Relaxed point defects in GaSb (F-43m)

Each is one defect in a periodic cell, named by the atoms that it adds and removes. Nearby atoms may have rearranged, and its site needn't be the most stable one. Unless it was free, the lattice is the bulk crystal's, which may come from another functional.

Ga in place of one Sb atom (Ga65Sb63, charge -2), relaxed in r2SCAN+rVV10:
128
Lattice="-12.2073 0 12.2073 0 12.2073 12.2073 -12.2073 12.2073 0" pbc="T T T"
Ga -12.217 9.179 3.062
Ga -15.236 12.194 3.059
Sb -10.656 10.709 4.548
Sb -4.574 4.578 4.577
Sb -7.632 7.638 4.576
Sb -13.718 13.755 4.558
Ga -6.109 6.101 6.099
Ga -9.18 9.169 6.089
Ga -12.216 12.194 6.075
Ga -15.251 15.239 6.095
Sb -7.63 4.578 7.635
Sb -10.679 7.629 7.63
Sb -4.578 7.633 7.629
Sb -13.731 10.677 7.629
Sb -7.63 10.684 7.619
Sb -16.786 13.734 7.63
Sb -10.685 13.73 7.608
Sb -13.734 16.787 7.624
Ga -9.163 12.208 9.143
Ga -12.204 15.25 9.143
Ga -12.207 3.046 9.198
Ga -9.178 6.09 9.167
Ga -12.214 9.141 9.159
Ga -6.108 9.163 9.159
Ga -21.355 12.195 9.182
Ga -15.262 12.196 9.152
Ga -18.321 15.239 9.166
Ga -15.255 18.309 9.16
Sb -10.638 4.543 10.713
Sb -13.723 7.608 10.692
Sb -7.628 7.623 10.679
Sb -16.785 10.677 10.684
Sb -10.682 10.678 10.68
Sb -4.568 10.684 10.682
Sb -13.735 13.733 10.679
Sb -7.63 13.73 10.679
Sb -19.857 13.756 10.701
Sb -16.79 16.787 10.681
Sb -10.683 16.785 10.677
Sb -13.732 19.845 10.683
Ga -15.221 3.046 12.208
Ga -12.205 6.053 12.21
Ga -15.256 9.141 12.201
Ga -9.161 9.141 12.21
Ga -21.353 9.178 12.199
Ga -18.338 12.194 12.199
Ga -12.209 12.203 12.206
Ga -6.097 12.207 12.212
Ga -15.27 15.25 12.211
Ga -9.153 15.258 12.204
Ga -18.321 18.299 12.229
Ga -12.203 18.316 12.212
Ga -15.245 21.375 12.23
Ga -21.482 15.111 12.329
Ga -24.269 12.326 12.355
Sb -16.785 7.629 13.736
Sb -10.683 7.61 13.732
Sb -13.734 10.678 13.734
Sb -7.63 10.675 13.733
Sb -16.805 13.731 13.731
Sb -10.681 13.733 13.734
Sb -4.562 13.729 13.734
Ga -22.893 13.757 13.731
Sb -19.866 16.754 13.691
Sb -13.737 16.785 13.732
Sb -7.628 16.785 13.735
Sb -16.785 19.837 13.732
Sb -10.683 19.856 13.732
Sb -13.707 22.915 13.71
Sb -13.706 4.544 13.775
Sb -19.865 10.708 13.758
Ga -21.512 12.331 15.108
Ga -24.3 15.109 15.138
Ga -15.248 6.09 15.238
Ga -18.325 9.169 15.235
Ga -12.205 9.141 15.255
Ga -15.271 12.208 15.253
Ga -9.154 12.201 15.261
Ga -6.096 15.25 15.253
Ga -18.354 15.254 15.258
Ga -12.21 15.258 15.262
Ga -21.368 18.263 15.254
Ga -15.269 18.305 15.267
Ga -9.162 18.318 15.253
Ga -18.314 21.348 15.267
Sb -19.878 13.691 16.744
Sb -13.735 7.623 16.787
Sb -16.795 10.684 16.786
Sb -10.682 10.676 16.786
Sb -13.735 13.73 16.786
Sb -7.629 13.733 16.786
Sb -22.933 16.752 16.752
Sb -16.797 16.768 16.777
Sb -10.68 16.785 16.787
Sb -19.848 19.815 16.775
Sb -13.733 19.832 16.785
Sb -16.786 22.885 16.784
Ga -15.255 9.163 18.308
Ga -18.327 12.236 18.295
Ga -12.203 12.207 18.319
Ga -21.365 15.253 18.266
Ga -15.263 15.26 18.315
Ga -9.161 15.251 18.321
Ga -24.392 18.298 18.3
Ga -18.313 18.3 18.309
Ga -12.214 18.306 18.32
Ga -21.355 21.349 18.309
Ga -15.262 21.353 18.312
Ga -18.31 24.406 18.313
Sb -13.733 10.684 19.848
Sb -16.785 13.729 19.838
Sb -19.846 16.768 19.824
Sb -13.724 16.769 19.848
Sb -22.891 19.837 19.837
Sb -16.785 19.827 19.837
Sb -19.838 22.885 19.837
Sb -10.68 13.73 19.855
Ga -15.242 12.236 21.381
Ga -18.309 15.26 21.358
Ga -21.355 18.305 21.352
Ga -15.257 18.299 21.366
Ga -24.391 21.376 21.378
Ga -18.31 21.353 21.361
Sb -13.693 13.691 22.931
Sb -16.777 16.77 22.897
Sb -19.838 19.832 22.889
Sb -22.912 22.915 22.917
Ga -18.304 18.306 24.409
